Relaxed structures: CoSi on GaSb(110)

The contact is strained to fit the semiconductor's face, in one or more orientations, and the learned potential PET-MAD chose the terminations. DFT then relaxed each cell, with the semiconductor's middle held.

A periodic cell with two interfaces (Co40Ga26Sb26Si34), relaxed in r2SCAN:
126
Lattice="4.3361 6.1322 0 -4.3361 6.1322 0 -2.3005 -1.4377 42.2363" pbc="T T T"
Ga -4.336 6.132 1.084
Ga 0 6.132 1.084
Sb -2.168 7.665 1.084
Sb 2.168 7.665 1.084
Ga -2.168 3.066 3.252
Sb 0 4.599 3.252
Ga -2.168 9.198 3.252
Sb 0 10.731 3.252
Ga -4.336 6.132 5.42
Ga 0 6.132 5.42
Sb -2.168 7.665 5.42
Sb 2.168 7.665 5.42
Sb 0.048 4.548 7.504
Sb 0.048 10.68 7.504
Ga -2.108 3.027 7.631
Ga -2.109 9.159 7.631
Ga -4.375 6.04 9.647
Ga -0.039 6.04 9.647
Sb -2.244 7.701 9.895
Sb 2.092 7.701 9.895
Ga -0.513 1.858 11.929
Sb -4.02 4.695 11.908
Sb 0.316 4.695 11.908
Ga -0.513 7.99 11.929
Co -2.738 2.596 12.517
Co -2.738 8.728 12.517
Co -1.753 4.93 13.29
Co 2.583 4.93 13.29
Co -3.966 6.554 13.557
Co 0.37 6.554 13.557
Si -1.867 7.067 14.042
Si 2.469 7.067 14.042
Co -0.559 2.783 14.132
Co -0.559 8.915 14.132
Si -2.687 3.427 14.661
Si 1.649 3.427 14.661
Si -0.483 4.992 15.097
Si -0.483 11.124 15.097
Si 0.324 1.342 15.693
Co -2.707 5.622 15.699
Co 1.629 5.622 15.699
Si 0.324 7.474 15.693
Co -1.794 1.912 16.344
Co -1.794 8.045 16.344
Co 0.379 3.446 16.594
Co 0.379 9.578 16.594
Si -1.845 4.015 17.24
Co -4.87 5.862 17.244
Co -0.534 5.862 17.244
Si -1.845 10.147 17.24
Si -2.656 6.507 17.833
Si 1.68 6.507 17.833
Si -0.488 1.912 18.222
Si -0.488 8.044 18.222
Co -2.696 2.548 18.811
Si -4.004 4.404 18.807
Si 0.332 4.404 18.807
Co -2.696 8.681 18.811
Co -1.79 4.972 19.461
Co 2.546 4.972 19.461
Co -3.961 6.513 19.722
Co 0.375 6.513 19.722
Si -1.838 0.949 20.372
Co -0.524 2.806 20.366
Si -1.838 7.081 20.372
Co -0.524 8.938 20.366
Si -2.653 3.442 20.955
Si 1.683 3.442 20.955
Si -4.822 4.976 21.353
Si -0.486 4.976 21.353
Co -2.695 5.616 21.944
Co 1.641 5.616 21.944
Si -4.008 7.471 21.93
Si 0.328 7.471 21.93
Co -1.791 1.908 22.57
Co -1.791 8.04 22.57
Co -3.951 3.449 22.848
Co 0.385 3.449 22.848
Si -1.84 4.015 23.513
Co -4.869 5.856 23.508
Co -0.533 5.856 23.508
Si -1.84 10.147 23.513
Si -2.648 6.502 24.07
Si 1.689 6.501 24.07
Si -0.491 1.937 24.461
Si -0.491 8.069 24.461
Co -2.698 2.558 25.041
Co -2.698 8.69 25.041
Si -4.017 4.416 25.148
Si 0.319 4.416 25.148
Co -1.805 4.951 25.736
Co 2.531 4.951 25.736
Co -3.945 6.556 25.894
Co 0.391 6.556 25.894
Si -1.84 0.91 26.57
Co -0.551 2.782 26.601
Si -1.84 7.042 26.57
Co -0.551 8.914 26.601
Sb -2.587 3.623 27.747
Sb -2.587 9.755 27.747
Ga -3.976 7.351 28.134
Ga 0.36 7.351 28.133
Ga -2.36 4.673 30.255
Ga 1.976 4.673 30.255
Sb -4.512 6.196 30.402
Sb -0.176 6.196 30.402
Sb -2.304 3.157 32.444
Sb -2.304 9.289 32.444
Ga -0.139 1.639 32.518
Ga -0.139 7.771 32.518
Ga -2.307 4.682 34.627
Ga 2.029 4.681 34.627
Sb -4.474 6.225 34.656
Sb -0.138 6.225 34.656
Ga -0.132 1.628 36.816
Sb -2.301 3.161 36.816
Ga -0.132 7.761 36.816
Sb -2.301 9.294 36.816
Ga -2.301 4.694 38.984
Ga 2.036 4.694 38.984
Sb -4.469 6.228 38.984
Sb -0.133 6.228 38.984
Ga -0.132 1.628 41.152
Sb -2.301 3.161 41.152
Ga -0.132 7.761 41.152
Sb -2.301 9.294 41.152

A periodic cell with two interfaces (Co57Ga39Sb36Si51), relaxed in r2SCAN:
183
Lattice="4.3361 6.1322 0 -8.6722 6.1322 0 -1.2127 1.5103 40.5176" pbc="T T T"
Ga -4.336 6.132 1.084
Ga 0 6.132 1.084
Sb -6.504 7.665 1.084
Sb -2.168 7.665 1.084
Sb 2.168 7.665 1.084
Ga -4.336 12.264 1.084
Ga -2.168 3.066 3.252
Sb -4.336 4.599 3.252
Sb 0 4.599 3.252
Ga -6.504 9.198 3.252
Ga -2.168 9.198 3.252
Sb -4.336 10.731 3.252
Ga -4.336 6.132 5.42
Ga 0 6.132 5.42
Sb -6.504 7.665 5.42
Sb -2.168 7.665 5.42
Sb 2.168 7.665 5.42
Ga -4.336 12.264 5.42
Ga -2.178 3.149 7.511
Sb -4.365 4.628 7.632
Sb 0.029 4.592 7.55
Ga -6.497 9.158 7.631
Ga -2.167 9.178 7.626
Sb -4.33 10.711 7.571
Sb 2.188 7.663 9.583
Ga -4.272 12.346 9.648
Ga -0.017 6.162 9.676
Ga -4.443 6.107 9.869
Sb -2.205 7.632 9.855
Sb -6.522 7.788 9.928
Sb 0.061 4.492 11.805
Sb -4.731 10.718 11.766
Ga -2.026 2.694 11.916
Sb -5.09 4.949 12.4
Ga -1.552 8.19 12.376
Ga -6.645 8.654 12.635
Ga 0.739 6.906 12.843
Co 2.047 4.987 13.412
Co -3.813 3.045 13.462
Si -3.955 8.87 13.542
Si -2.493 4.85 13.553
Si 3.336 6.853 13.551
Co -5.236 7.069 13.649
Co -1.267 2.853 14.218
Co -2.679 6.98 14.154
Co -4.154 11.065 14.23
Co -0.499 5.42 14.344
Co -1.936 9.603 14.344
Co -7.725 7.508 14.448
Si 0.741 3.643 14.973
Si -6.504 5.711 14.997
Si -0.712 7.738 15.011
Co -4.299 5.098 15.094
Co 1.473 7.134 15.127
Co -5.757 9.175 15.083
Si 2.781 5.256 15.642
Si -2.983 3.215 15.65
Si -4.396 7.301 15.692
Si -2.221 5.781 16.029
Si -3.671 9.845 16.047
Si -0.784 1.676 16.058
Co -0.924 3.983 16.609
Si 0.382 5.821 16.605
Si -6.836 7.869 16.618
Co -2.356 8.075 16.619
Si -1.057 9.926 16.604
Co -3.811 12.146 16.625
Co 1.662 3.925 17.269
Co -5.563 5.968 17.284
Co 0.208 8.012 17.277
Co -3.389 4.451 17.536
Co 2.383 6.485 17.551
Co -4.836 8.537 17.56
Co 0.037 2.008 18.182
Si -2.15 2.635 18.186
Co -1.408 6.1 18.171
Si -3.591 6.723 18.2
Co -2.849 10.193 18.177
Si -5.041 10.81 18.194
Si -0.069 4.23 18.765
Si -7.296 6.275 18.776
Si -1.515 8.324 18.773
Si -5.125 4.744 19.17
Si 0.654 6.785 19.165
Si -6.574 8.832 19.167
Si -2.504 4.805 19.745
Si 3.275 6.847 19.75
Co 0.517 9.082 19.745
Co 1.964 4.988 19.754
Co -5.263 7.037 19.755
Si -3.951 8.897 19.753
Co -1.229 2.909 20.395
Co -2.673 6.997 20.4
Co -4.12 11.084 20.405
Co -0.501 5.463 20.658
Co -7.726 7.507 20.664
Co -1.948 9.556 20.668
Si 0.746 3.651 21.316
Co -4.297 5.086 21.311
Si -6.483 5.702 21.323
Co 1.488 7.119 21.307
Si -0.701 7.749 21.315
Co -5.739 9.168 21.312
Si -2.955 3.211 21.885
Si -4.398 7.304 21.898
Si -5.847 11.379 21.905
Si -0.791 1.673 22.283
Si -2.233 5.764 22.283
Si -3.675 9.861 22.305
Co -0.914 3.97 22.883
Si 0.384 5.828 22.867
Si -6.843 7.88 22.888
Co -2.36 8.066 22.9
Si -1.069 9.926 22.892
Co -3.812 12.149 22.891
Co -5.565 5.978 23.53
Co 0.213 8.046 23.495
Co -7.011 10.062 23.537
Co -3.392 4.426 23.756
Co 2.39 6.471 23.783
Co -4.837 8.532 23.769
Co 0.043 2.028 24.404
Co -1.424 6.09 24.404
Si -3.595 6.7 24.435
Si -2.141 2.632 24.459
Co -2.846 10.201 24.453
Si -5.052 10.791 24.495
Si -0.078 4.2 25.048
Si -7.279 6.288 25.035
Si -1.492 8.308 25.097
Si 0.585 6.807 25.328
Si -5.115 4.791 25.484
Si -6.533 8.926 25.543
Si 3.328 6.825 25.921
Co 0.544 9.157 25.942
Co -5.245 7.085 25.955
Si -3.885 8.872 25.975
Si -2.463 4.788 26.102
Co 1.952 5.054 26.065
Co -2.668 6.941 26.533
Co -1.272 2.816 26.631
Co -4.118 11.056 26.637
Co -0.466 5.513 26.788
Co -7.739 7.544 26.824
Co -1.878 9.556 26.996
Ga -6.405 5.755 27.606
Ga 1.305 7.08 27.641
Sb 0.769 3.692 27.985
Ga -4.318 7.145 28.195
Ga -1.342 7.131 28.402
Sb 0.262 9.397 28.428
Ga -4.827 12.735 28.399
Sb -3.814 9.667 28.731
Ga 0.981 4.518 30.606
Sb -5.496 6.202 30.633
Ga -3.422 4.573 30.781
Sb -1.226 6.046 30.792
Sb -5.547 12.248 30.889
Ga -3.322 10.824 31.018
Sb -3.421 3.028 32.928
Ga -1.211 7.584 32.936
Ga -5.546 7.655 32.9
Sb -7.695 9.213 32.873
Ga -1.211 1.601 32.982
Sb -3.344 9.133 33
Ga -3.381 4.576 35.097
Ga 0.955 4.576 35.097
Sb -5.549 6.109 35.097
Sb -1.213 6.109 35.097
Ga -3.381 10.708 35.097
Sb -5.549 12.242 35.097
Ga -1.213 1.51 37.265
Sb -3.381 3.043 37.265
Ga -5.549 7.642 37.265
Ga -1.213 7.642 37.265
Sb -7.717 9.175 37.265
Sb -3.381 9.175 37.265
Ga -3.381 4.576 39.434
Ga 0.955 4.576 39.434
Sb -5.549 6.109 39.434
Sb -1.213 6.109 39.434
Ga -3.381 10.708 39.434
Sb -5.549 12.242 39.434

A periodic cell with two interfaces (Co60Ga42Sb39Si54), relaxed in r2SCAN:
195
Lattice="4.3361 6.1322 0 -8.6722 6.1322 0 -3.2382 0.8796 43.4815" pbc="T T T"
Sb -2.168 1.533 1.084
Ga -8.672 6.132 1.084
Ga -4.336 6.132 1.084
Ga 0 6.132 1.084
Sb -6.504 7.665 1.084
Sb -2.168 7.665 1.084
Ga -2.168 3.066 3.252
Sb -4.336 4.599 3.252
Sb 0 4.599 3.252
Ga -6.504 9.198 3.252
Ga -2.168 9.198 3.252
Sb -4.336 10.731 3.252
Sb -2.168 1.533 5.42
Ga -8.672 6.132 5.42
Ga -4.336 6.132 5.42
Ga 0 6.132 5.42
Sb -6.504 7.665 5.42
Sb -2.168 7.665 5.42
Ga -2.17 3.058 7.603
Sb -4.339 4.588 7.577
Sb -0.001 4.607 7.628
Ga -6.515 9.199 7.588
Ga -2.167 9.188 7.573
Sb -4.338 10.729 7.593
Ga -4.359 6.129 9.723
Ga -8.683 6.166 9.733
Sb -2.152 7.597 9.692
Sb -2.189 1.529 9.793
Sb -6.504 7.667 9.759
Ga 0.016 6.045 9.887
Ga -2.203 9.258 11.714
Ga -2.159 3.155 11.897
Sb -4.37 4.632 11.914
Sb -4.391 10.722 11.863
Ga -6.536 9.111 11.978
Sb 0.055 4.629 12.203
Sb -2.399 7.597 13.857
Ga -8.249 5.738 14.176
Ga -4.39 5.896 14.333
Sb -2.784 2.083 14.359
Sb -6.392 7.903 14.449
Ga 0.583 5.364 14.887
Ga -5.101 3.548 15.083
Co -0.596 7.362 15.621
Co -6.401 5.433 15.695
Si -0.401 1.47 15.792
Si -1.892 5.549 15.827
Si -3.35 9.687 15.755
Co 0.887 3.255 15.851
Co -1.715 3.391 16.321
Co -3.112 7.539 16.427
Co -4.554 11.587 16.443
Co -3.871 4.976 16.627
Co 1.885 6.927 16.578
Co -5.345 8.994 16.577
Si -3.673 2.64 17.237
Si -5.115 6.756 17.217
Si -6.557 10.814 17.166
Co -0.103 5.259 17.31
Co -7.295 7.322 17.348
Co -1.515 9.396 17.338
Si 0.006 3.07 17.898
Si -7.176 5.126 17.882
Si -1.388 7.167 17.856
Si -2.163 4.588 18.252
Si -9.403 6.655 18.267
Si -3.598 8.716 18.261
Co -2.024 2.312 18.848
Si -4.767 4.561 18.848
Co -3.462 6.413 18.832
Si 1.015 6.58 18.799
Si -6.227 8.645 18.831
Co -4.925 10.482 18.823
Co 1.177 4.414 19.494
Co -6.046 6.458 19.509
Co -0.254 8.487 19.491
Co -0.995 5.925 19.75
Co -8.226 7.971 19.777
Co -2.438 10.024 19.774
Si -0.795 3.654 20.417
Co -2.981 4.278 20.396
Si -8.021 5.698 20.414
Si -2.234 7.741 20.404
Co -4.424 8.37 20.391
Co -5.87 12.441 20.395
Si -2.869 2.05 20.989
Si -4.312 6.15 20.989
Si -5.765 10.229 20.989
Si -5.04 3.587 21.382
Si 0.738 5.631 21.382
Si -6.487 7.677 21.392
Co -6.35 5.384 21.973
Si -1.881 5.57 21.963
Co -0.568 7.426 21.966
Si -9.109 7.611 21.971
Co -7.797 9.47 21.975
Si -3.328 9.659 21.969
Co -1.712 3.376 22.617
Co -3.159 7.468 22.613
Co -4.606 11.555 22.621
Co -3.886 4.908 22.875
Co 1.895 6.951 22.882
Co -5.333 8.996 22.883
Si -3.686 2.631 23.533
Co -0.094 5.293 23.524
Si -5.132 6.719 23.535
Co -7.321 7.339 23.535
Co -1.54 9.383 23.525
Si -6.578 10.807 23.536
Si 0.015 3.074 24.12
Si -7.211 5.121 24.117
Si -1.43 7.164 24.113
Si -2.151 4.604 24.504
Si -9.381 6.65 24.52
Si -3.6 8.693 24.511
Co -2.02 2.307 25.108
Si -4.776 4.544 25.084
Co -3.46 6.397 25.094
Si 1.008 6.587 25.09
Si -6.217 8.633 25.099
Co -4.91 10.493 25.106
Co -6.048 6.447 25.746
Co -0.264 8.488 25.727
Co -7.491 10.536 25.736
Co -0.996 5.93 25.992
Co -8.223 7.976 26.012
Co -2.451 10.021 25.994
Co -2.958 4.251 26.648
Si -0.794 3.646 26.667
Si -8.029 5.699 26.67
Si -2.229 7.744 26.677
Co -4.413 8.365 26.662
Co -5.871 12.462 26.682
Si -4.296 6.133 27.214
Si -5.762 10.247 27.243
Si -2.875 2.041 27.257
Si -5.046 3.575 27.616
Si 0.717 5.625 27.636
Si -6.513 7.671 27.646
Co -6.342 5.369 28.162
Si -1.869 5.553 28.235
Co -0.569 7.42 28.2
Co -7.82 9.456 28.182
Si -9.126 7.617 28.328
Si -3.335 9.661 28.277
Co -1.732 3.359 28.915
Co -8.962 5.443 28.885
Co -3.147 7.434 28.871
Co -3.907 4.942 29.066
Co -5.357 9.021 29.081
Co 1.821 6.953 29.16
Si -5.125 6.698 29.647
Si -3.712 2.679 29.735
Co -5.856 3.307 29.732
Si -6.584 10.759 29.73
Co -0.076 5.183 29.752
Co -7.241 7.426 29.86
Ga -7.068 5.153 30.533
Ga -2.091 6.164 30.736
Ga -3.405 8.618 30.908
Ga -9.303 6.538 31.06
Sb -9.119 9.257 31.06
Ga 0.931 6.525 31.437
Sb -5.91 8.706 31.668
Sb -0.853 8.504 32.025
Sb -3.176 5.599 33.443
Sb -7.68 5.532 33.509
Ga -1.099 3.947 33.682
Ga -5.375 4.187 33.91
Sb -7.614 11.651 33.885
Ga -5.457 10.164 33.988
Ga -7.618 6.954 35.826
Ga -3.165 6.952 35.787
Sb -5.4 8.431 35.942
Sb -9.727 8.559 35.869
Sb -1.077 8.609 35.929
Ga 1.09 7.108 35.97
Ga -5.406 3.946 38.061
Ga -1.07 3.946 38.061
Sb -7.574 5.479 38.061
Sb -3.238 5.479 38.061
Ga -5.406 10.078 38.061
Sb -7.574 11.611 38.061
Ga -7.574 7.012 40.229
Ga -3.238 7.012 40.229
Ga 1.098 7.012 40.229
Sb -9.742 8.545 40.229
Sb -5.406 8.545 40.229
Sb -1.07 8.545 40.229
Ga -5.406 3.946 42.397
Ga -1.07 3.946 42.397
Sb -7.574 5.479 42.397
Sb -3.238 5.479 42.397
Ga -5.406 10.078 42.397
Sb -7.574 11.611 42.397
